Relaxed surfaces of ScW2B4 (Immm)

Miller indices refer to the conventional cell with roughly a = 3.1 Å, b = 3.3 Å, c = 13.7 Å. A slab's termination, or an adsorbate's site, needn't be the most stable one. Unless it was free, the lattice is the bulk crystal's, which may come from another functional.

A (112) slab (20 B, 5 Sc and 10 W atoms), relaxed in r2SCAN:
35
Lattice="4.5119 0 0 -0.1124 7.2347 0 0 0 24.4388" pbc="T T F"
B 1.208 1.556 7.561
B 0.065 5.609 7.728
Sc 2.27 6.534 7.739
W 3.442 2.098 7.895
B 0.133 0.157 8.02
B 3.429 4.415 8.24
W 1.18 3.764 8.297
B 3.548 0.677 9.563
B 2.367 4.98 9.782
W 1.293 1.369 9.869
Sc 0.116 5.839 10.08
W 3.532 3.042 10.308
B 2.366 6.691 10.309
B 1.283 3.699 10.566
B 1.409 0.02 11.749
W 3.654 0.698 11.943
B 0.221 4.262 11.946
Sc 2.481 5.13 12.219
W 1.42 2.326 12.495
B 0.229 5.997 12.492
B 3.664 3.004 12.69
B 3.679 6.561 13.872
B 2.595 3.568 14.13
W 1.43 7.217 14.13
Sc 0.334 4.42 14.358
W 3.781 1.655 14.57
B 2.594 5.279 14.657
B 1.526 2.348 14.876
W 3.782 6.495 16.142
B 1.532 5.844 16.199
B 0.429 2.867 16.419
W 1.632 0.927 16.544
Sc 2.691 3.726 16.7
B 0.385 4.65 16.711
B 3.866 1.469 16.878

A (110) slab (40 B, 10 Sc and 20 W atoms), relaxed in r2SCAN:
70
Lattice="4.5119 0 0 0 13.7499 0 0 0 26.1656" pbc="T T F"
Sc 2.253 6.875 7.363
B 0.054 6.019 7.571
B 0.054 7.731 7.571
B 3.419 4.996 8.419
B 3.419 8.754 8.419
B 1.193 2.087 8.616
B 1.193 11.663 8.616
W 1.172 4.389 8.658
W 1.172 9.361 8.658
W 3.43 2.703 8.773
W 3.43 11.047 8.773
Sc 2.37 0 9.462
B 0.133 0.942 9.513
B 0.133 12.808 9.513
B 2.359 5.992 9.724
B 2.359 7.758 9.724
Sc 0.099 6.875 9.778
B 3.556 1.841 10.795
W 3.532 4.313 10.802
W 3.532 9.437 10.802
B 3.556 11.909 10.795
W 1.295 2.587 10.885
B 1.287 5.009 10.859
B 1.287 8.741 10.859
W 1.295 11.162 10.885
Sc 0.234 0 11.872
B 2.485 0.903 11.877
B 2.485 12.847 11.877
B 0.22 5.966 12.009
Sc 2.474 6.875 12.013
B 0.22 7.784 12.009
B 1.405 1.869 13.071
W 3.653 2.579 13.061
W 1.421 4.296 13.105
B 3.669 5.006 13.095
B 3.669 8.744 13.095
W 1.421 9.454 13.105
W 3.653 11.171 13.061
B 1.405 11.881 13.071
Sc 2.6 0 14.153
B 0.342 0.909 14.157
B 0.342 12.841 14.157
B 2.589 5.972 14.289
Sc 0.328 6.875 14.293
B 2.589 7.778 14.289
B 3.787 1.866 15.307
W 3.779 4.288 15.28
W 3.779 9.462 15.28
B 3.787 11.884 15.307
W 1.542 2.562 15.363
B 1.518 5.034 15.37
B 1.518 8.716 15.37
W 1.542 11.188 15.363
Sc 0.463 0 16.388
B 2.714 0.883 16.442
B 2.714 12.867 16.442
B 0.429 5.933 16.653
Sc 2.704 6.875 16.704
B 0.429 7.817 16.653
W 1.643 4.172 17.393
W 1.643 9.578 17.393
W 3.902 2.486 17.508
B 3.881 4.788 17.549
B 3.881 8.962 17.549
W 3.902 11.264 17.508
B 1.655 1.879 17.747
B 1.655 11.871 17.747
B 0.508 0.856 18.595
B 0.508 12.894 18.595
Sc 2.821 0 18.803

A (001) slab (16 B, 4 Sc and 8 W atoms), relaxed in r2SCAN:
28
Lattice="3.2689 0 0 0 6.2197 0 0 0 28.6499" pbc="T T F"
Sc 0 0 7.475
B 1.634 1.509 8.411
B 1.634 4.711 8.411
B 1.634 3.11 9.197
B 1.634 0 9.372
W 0 1.596 9.971
W 0 4.624 9.971
W 1.634 0 11.754
W 1.634 3.11 11.762
B 0 1.552 12.44
B 0 4.667 12.44
B 0 0 13.402
B 0 3.11 13.406
Sc 1.634 1.554 14.325
Sc 1.634 4.666 14.325
B 0 0 15.248
B 0 3.11 15.244
B 0 1.552 16.209
B 0 4.667 16.209
W 1.634 0 16.896
W 1.634 3.11 16.888
W 0 1.596 18.679
W 0 4.624 18.679
B 1.634 0 19.278
B 1.634 3.11 19.453
B 1.634 1.509 20.239
B 1.634 4.711 20.239
Sc 0 0 21.175

A (015) slab (20 B, 5 Sc and 10 W atoms), relaxed in r2SCAN:
35
Lattice="3.1099 0 0 1.5549 10.6794 0 0 0 24.0796" pbc="T T F"
B 1.555 3.171 7.473
B 3.11 7.649 7.561
Sc 3.11 5.028 7.696
B 3.11 2.589 7.787
W 1.555 0.991 7.906
B 1.555 6.945 7.961
W 1.555 9.255 8.065
B 1.555 5.666 9.502
B 3.11 9.995 9.603
W 1.555 3.369 9.801
Sc 3.11 7.501 9.944
W 3.11 1.022 10.091
B 3.11 5.038 10.211
B 1.555 9.343 10.286
B 1.555 1.816 11.691
B 1.555 8.164 11.681
W 1.555 5.825 11.878
Sc 3.11 10.006 12.04
W 3.11 3.507 12.201
B 3.11 1.169 12.399
B 3.11 7.516 12.389
B 1.555 10.668 13.794
B 1.555 4.294 13.869
W 1.555 8.31 13.988
Sc 1.555 1.831 14.136
W 3.11 5.963 14.279
B 3.11 10.016 14.477
B 3.11 3.666 14.578
W 3.11 0.077 16.014
B 3.11 2.387 16.118
W 3.11 8.341 16.173
B 1.555 6.743 16.292
Sc 1.555 4.304 16.383
B 1.555 1.683 16.518
B 3.11 6.161 16.606
